Relaxed crystal structures

FeSbS (P21/c), relaxed in r2SCANh:
{"group": "P2_1/c", "cell": {"a": 5.984, "b": 5.908, "c": 5.965, "beta": 112.19}, "sites": [["Fe", "4e", 0.1987, 0.0163, 0.1963], ["Sb", "4e", 0.3519, 0.6309, 0.13], ["S", "4e", 0.142, 0.1345, 0.8275]]}

CsSbS2 (P21/c), relaxed in r2SCAN:
{"group": "P2_1/c", "cell": {"a": 7.822, "b": 9.895, "c": 7.114, "beta": 101.36}, "sites": [["Cs", "4e", 0.1527, 0.072, 0.286], ["Sb", "4e", 0.3982, 0.6631, 0.3492], ["S", "4e", 0.1912, 0.7466, 0.5444], ["S", "4e", 0.3084, 0.066, 0.8053]]}

Rb2Sb4S7 (P21/c), relaxed in r2SCAN:
{"group": "P2_1/c", "cell": {"a": 7.218, "b": 12.411, "c": 10.947, "beta": 128.6}, "sites": [["Rb", "4e", 0.1413, 0.0629, 0.3486], ["Sb", "4e", 0.3307, 0.1546, 0.0568], ["Sb", "4e", 0.4042, 0.6364, 0.6519], ["S", "2a", 0, 0, 0], ["S", "4e", 0.1816, 0.2301, 0.6563], ["S", "4e", 0.3228, 0.7013, 0.8234], ["S", "4e", 0.3853, 0.5354, 0.2185]]}
